Relaxed point defects in LiInMg2Te4 (Pmn21)

Each is one defect in a periodic cell, named by the atoms that it adds and removes. Nearby atoms may have rearranged, and its site needn't be the most stable one. Unless it was free, the lattice is the bulk crystal's, which may come from another functional.

Sb in place of one Te atom (In6Li6Mg12SbTe23, charge +1), loosely relaxed in r2SCAN+rVV10:
48
Lattice="0 7.8363 -7.4227 9.1167 0 -7.4227 -9.1167 -7.8363 -7.4227" pbc="T T T"
Te 0.043 1.311 -19.523
Mg 2.389 2.566 -18.777
In 0.029 -1.311 -18.56
Sb 3.099 2.943 -16.031
Te -4.517 -1.34 -15.917
Te 0.094 -1.281 -15.756
In -4.505 1.288 -15.019
Mg 2.281 -2.759 -14.903
Mg -2.237 -2.54 -14.878
Li -0.024 -6.646 -14.845
Mg 6.726 5.341 -14.808
Li -0.181 1.175 -14.682
In 4.138 0.897 -14.516
Te -4.491 1.253 -12.242
Te 2.347 -2.583 -12.122
Te -2.303 -2.536 -12.086
Te -4.512 -6.442 -12.022
Te -6.772 -2.568 -12.033
Te 0.028 1.331 -11.976
Te 2.33 5.248 -11.985
Te 6.828 5.243 -12.045
Te 4.563 1.245 -11.827
Mg -6.855 -5.215 -11.186
Mg -2.2 -5.163 -11.191
In 0.034 -1.361 -11.154
Mg -2.329 2.626 -11.246
Li 4.593 6.621 -11.23
Li -4.54 -1.235 -11.145
Mg 6.888 2.624 -11.127
Li 4.556 -1.35 -11.042
Mg 2.297 2.64 -11.035
Te -3.08 2.799 -8.488
Te -6.896 -5.361 -8.403
Te -2.171 -5.23 -8.406
Te -4.54 -1.474 -8.399
Te 0.032 -1.406 -8.35
Te 4.563 -1.082 -8.335
Te 2.232 2.693 -8.266
Te 6.962 2.664 -8.341
Te -0.035 6.448 -8.317
Mg -2.25 -2.656 -7.388
Li 0.182 1.128 -7.409
In 4.612 1.517 -7.382
Mg 2.328 5.326 -7.393
Mg 2.403 -2.455 -7.311
Te -0.011 1.292 -4.714
Te -2.31 -2.56 -4.626
In 0.008 -1.316 -3.683

Sb in place of one Te atom (In6Li6Mg12SbTe23, charge +3), loosely relaxed in r2SCAN+rVV10:
48
Lattice="0 7.8363 -7.4227 9.1167 0 -7.4227 -9.1167 -7.8363 -7.4227" pbc="T T T"
Te -0.202 1.163 -19.398
In -0.013 -1.49 -18.514
Sb 4.329 3.488 -17.035
Te -0.011 -1.445 -15.72
Te -4.573 -1.306 -15.685
Li -0.254 1.108 -14.966
In 4.442 1.473 -14.915
Mg -2.318 -2.677 -14.806
In -4.494 1.316 -14.832
Mg 6.935 5.318 -14.753
Li -0.198 -6.61 -14.736
Mg 2.348 -2.479 -14.744
Mg 2.063 -5.353 -12.564
Te 0.172 1.147 -12.262
Te 4.523 1.354 -12.147
Te -6.779 -2.678 -11.951
Te -2.383 -2.613 -12.026
Te 6.75 5.181 -12.01
Te -4.659 -6.589 -11.909
Te 2.322 -2.677 -11.915
Te -4.554 1.339 -11.859
Te 2.298 5.187 -11.937
Mg -1.99 2.574 -11.403
Li 4.563 -1.196 -11.197
Mg -2.385 -5.219 -11.068
In -0.06 -1.415 -11.14
Li -4.592 -1.316 -11.065
Mg 2.271 2.544 -11.081
Mg 6.789 2.568 -11.115
Mg -6.933 -5.274 -10.997
Li 4.561 6.509 -11.031
Te -2.15 2.7 -8.528
Te 4.58 -1.333 -8.377
Te -4.595 -1.166 -8.371
Te -2.293 -5.103 -8.265
Te -0.065 -1.394 -8.341
Te 2.132 2.537 -8.299
Te 6.762 2.536 -8.325
Te 0.083 6.554 -8.241
Te -6.903 -5.216 -8.072
Mg -2.397 -2.48 -7.316
Li 0.028 1.108 -7.289
In 4.46 1.423 -7.267
Mg 2.287 5.163 -7.318
Mg 2.258 -2.141 -7.167
Te -2.3 -2.57 -4.556
Te -0.042 1.278 -4.589
In 0.014 -1.321 -3.595

Sb in place of one Te atom (In6Li6Mg12SbTe23, charge +2, atomic moments summing to 0.5 μB), loosely relaxed in r2SCAN+rVV10:
48
Lattice="0 7.8363 -7.4227 9.1167 0 -7.4227 -9.1167 -7.8363 -7.4227" pbc="T T T"
Te -0.204 1.218 -19.528
In -0.003 -1.388 -18.536
Sb 3.842 3.164 -16.464
Te -4.544 -1.339 -15.85
Te 0.061 -1.31 -15.742
Li -0.166 -6.596 -14.859
Mg -2.264 -2.57 -14.859
In -4.45 1.239 -14.867
Mg 2.36 -2.545 -14.847
Li -0.223 1.178 -14.786
Mg 6.915 5.405 -14.768
In 4.275 1.131 -14.632
Mg 2.108 -5.284 -12.561
Te -2.391 -2.548 -12.074
Te 0.05 1.256 -12.084
Te -6.782 -2.621 -11.96
Te 2.307 -2.587 -12.043
Te -4.573 1.333 -12.031
Te 2.33 5.169 -12.032
Te 6.792 5.197 -12.019
Te -4.647 -6.499 -11.939
Te 4.506 1.238 -11.908
In -0.053 -1.39 -11.161
Mg -2.193 2.605 -11.224
Li 4.563 6.562 -11.187
Mg -2.36 -5.162 -11.138
Li 4.554 -1.338 -11.065
Li -4.599 -1.236 -11.09
Mg 6.812 2.576 -11.114
Mg -6.94 -5.236 -11.031
Mg 2.256 2.582 -11.021
Te -2.243 -5.183 -8.35
Te 0.056 -1.48 -8.357
Te -4.469 -1.334 -8.369
Te -2.476 2.743 -8.375
Te 4.662 -1.114 -8.331
Te 2.127 2.618 -8.252
Te 6.808 2.649 -8.334
Te 0.105 6.54 -8.307
Te -6.871 -5.268 -8.144
Mg -2.254 -2.619 -7.301
Mg 2.444 -2.373 -7.328
Li 0.065 1.059 -7.348
In 4.494 1.49 -7.302
Mg 2.339 5.234 -7.332
Te -0.036 1.275 -4.635
Te -2.305 -2.579 -4.544
In 0.044 -1.347 -3.668

Sb in place of one Te atom (In12Li12Mg24SbTe47, charge -1), relaxed in r2SCAN+rVV10:
96
Lattice="9.1167 7.8363 -7.4227 -9.1167 7.8363 -7.4227 0 15.6727 7.4227" pbc="T T T"
Te -0.022 16.951 -12.126
Te -2.328 13.062 -12.038
Te 2.287 13.062 -12.039
In -0.018 14.354 -11.106
In -0.012 22.157 -11.1
Te -4.585 14.366 -8.382
Te 4.551 14.381 -8.356
Te -6.889 10.428 -8.34
Te -2.27 10.41 -8.339
Te 2.223 10.418 -8.319
Te 6.859 10.431 -8.327
Te -0.035 14.273 -8.309
Te -2.271 18.238 -8.314
Sb 2.018 18.253 -8.311
Te -0.027 22.205 -8.303
In 4.33 17.098 -7.485
Li -0.024 9.089 -7.415
In -4.582 9.152 -7.392
In 4.545 9.164 -7.398
Mg -2.335 13.031 -7.406
Mg -6.854 13.063 -7.418
Mg 2.312 13.068 -7.421
Mg 6.77 13.071 -7.403
Li -0.064 16.846 -7.369
In -4.596 16.995 -7.402
Mg 2.266 20.813 -7.422
Mg -2.294 20.881 -7.418
Li -0.025 24.772 -7.419
Te -0.028 9.123 -4.658
Te -0.02 24.79 -4.659
Te -2.343 5.229 -4.613
Te 2.289 5.23 -4.618
Te -4.593 9.155 -4.602
Te 4.543 9.153 -4.594
Te -2.344 13.047 -4.611
Te -6.827 13.07 -4.647
Te 2.285 13.056 -4.614
Te 6.786 13.052 -4.603
Te -0.031 16.937 -4.623
Te -4.588 16.989 -4.594
Te 4.549 16.972 -4.628
Te -2.33 20.894 -4.617
Te 2.302 20.908 -4.594
Te -4.575 24.824 -4.612
Te 4.537 24.83 -4.596
In -0.028 6.499 -3.688
Li -4.59 6.566 -3.68
Li 4.543 6.558 -3.714
Mg -2.3 10.423 -3.653
Mg 2.24 10.43 -3.695
Mg 6.858 10.422 -3.69
In -0.032 14.313 -3.67
Li -4.589 14.391 -3.698
Li 4.538 14.409 -3.717
Mg 2.275 18.249 -3.73
Mg 6.801 18.248 -3.714
Mg -6.892 18.257 -3.697
Mg -2.287 18.264 -3.686
Li -4.573 22.231 -3.714
In -0.012 22.159 -3.686
Li 4.542 22.235 -3.702
Mg -2.281 26.107 -3.705
Mg 2.241 26.107 -3.691
Mg -6.882 10.448 -3.61
Te -4.586 22.201 -0.959
Te -0.034 6.497 -0.89
Te -2.294 10.388 -0.884
Te 2.202 10.422 -0.9
Te -0.029 14.321 -0.869
Te -4.587 14.367 -0.938
Te 4.542 14.357 -0.948
Te -6.891 18.261 -0.903
Te -2.265 18.274 -0.892
Te 2.224 18.256 -0.914
Te 6.852 18.267 -0.909
Te -0.025 22.171 -0.879
Te 4.541 22.207 -0.942
Li -0.02 1.255 -0.011
Li -0.055 9.095 0.004
Mg -2.331 13.008 -0.006
Mg 2.276 13.052 0.014
Li -0.021 16.922 0.001
In -4.574 16.985 0.02
In 4.539 16.99 0.005
Mg -6.842 20.887 0.016
Mg -2.323 20.9 0.019
Mg 2.275 20.885 0.009
Mg 6.802 20.888 0.018
Te -0.031 9.113 2.765
Te -2.337 13.056 2.802
Te 2.297 13.056 2.811
Te -0.02 16.955 2.762
In -0.025 14.322 3.726
Mg -2.285 18.273 3.729
Mg 2.248 18.269 3.72
Te -0.02 14.333 6.53

Sb in place of one Te atom (In12Li12Mg24SbTe47, atomic moments summing to 0.4 μB), relaxed in r2SCAN+rVV10:
96
Lattice="9.1167 7.8363 -7.4227 -9.1167 7.8363 -7.4227 0 15.6727 7.4227" pbc="T T T"
Te -0.103 16.903 -12.141
Te -2.362 13.054 -12.043
Te 2.276 13.058 -12.046
In -0.042 14.307 -11.133
In -0.038 22.152 -11.113
Sb 2.328 18.429 -8.464
Te 4.528 14.348 -8.376
Te -4.6 14.371 -8.382
Te -6.903 10.418 -8.336
Te -2.272 10.437 -8.345
Te 2.203 10.422 -8.33
Te 6.832 10.428 -8.335
Te -0.023 14.346 -8.326
Te -2.291 18.28 -8.339
Te -0.086 22.211 -8.315
In -4.58 9.146 -7.434
Li -0.041 9.096 -7.419
In 4.522 9.166 -7.406
Mg -6.866 13.057 -7.42
Mg -2.337 13.063 -7.41
Mg 2.273 13.053 -7.413
Mg 6.777 13.054 -7.412
Li -0.099 16.916 -7.413
In -4.604 16.986 -7.399
In 4.442 16.992 -7.406
Mg -2.353 20.907 -7.41
Li -0.05 24.787 -7.42
Mg 2.179 20.964 -7.301
Te -0.035 9.113 -4.664
Te -0.029 16.958 -4.672
Te -0.039 24.785 -4.667
Te -2.351 5.219 -4.618
Te 2.28 5.227 -4.621
Te -4.587 9.128 -4.641
Te 4.513 9.155 -4.606
Te -6.849 13.045 -4.627
Te -2.361 13.061 -4.615
Te 2.27 13.063 -4.617
Te 6.764 13.059 -4.617
Te -4.606 16.976 -4.599
Te 4.526 16.974 -4.584
Te -2.353 20.896 -4.618
Te -4.594 24.818 -4.611
Te 4.519 24.825 -4.607
Te 2.264 20.915 -4.537
Mg -6.941 10.358 -3.829
Li -4.594 6.549 -3.708
In -0.038 6.489 -3.696
Li 4.521 6.565 -3.715
Mg -2.303 10.424 -3.696
Mg 2.221 10.431 -3.699
Mg 6.808 10.435 -3.712
In -0.042 14.318 -3.693
Li -4.615 14.384 -3.695
Li 4.52 14.392 -3.71
Mg -6.902 18.263 -3.701
Mg -2.309 18.266 -3.702
Mg 2.241 18.257 -3.687
Mg 6.811 18.259 -3.705
Li -4.6 22.228 -3.724
In -0.059 22.178 -3.664
Li 4.533 22.243 -3.694
Mg -2.3 26.102 -3.711
Mg 2.223 26.1 -3.7
Te 4.503 14.369 -0.955
Te -4.599 22.194 -0.974
Te -0.043 6.498 -0.897
Te -2.294 10.414 -0.904
Te 2.206 10.421 -0.902
Te -0.058 14.329 -0.894
Te -4.643 14.36 -0.933
Te -6.911 18.26 -0.907
Te -2.285 18.253 -0.91
Te 2.203 18.254 -0.893
Te 6.826 18.268 -0.912
Te -0.055 22.177 -0.87
Te 4.522 22.214 -0.942
Li -0.046 1.245 -0.04
Li -0.047 9.088 0.001
Mg -2.361 13.044 0.006
Mg 2.247 13.057 0.007
Li -0.045 16.919 0.001
In -4.602 16.991 0.016
In 4.523 16.991 0.01
Mg -6.86 20.892 0.005
Mg -2.343 20.886 0.014
Mg 2.256 20.894 0.007
Mg 6.782 20.892 0.009
Te -0.038 9.101 2.76
Te -2.356 13.058 2.803
Te 2.275 13.054 2.796
Te -0.038 16.944 2.756
In -0.038 14.319 3.72
Mg -2.297 18.265 3.72
Mg 2.225 18.264 3.712
Te -0.039 14.326 6.52
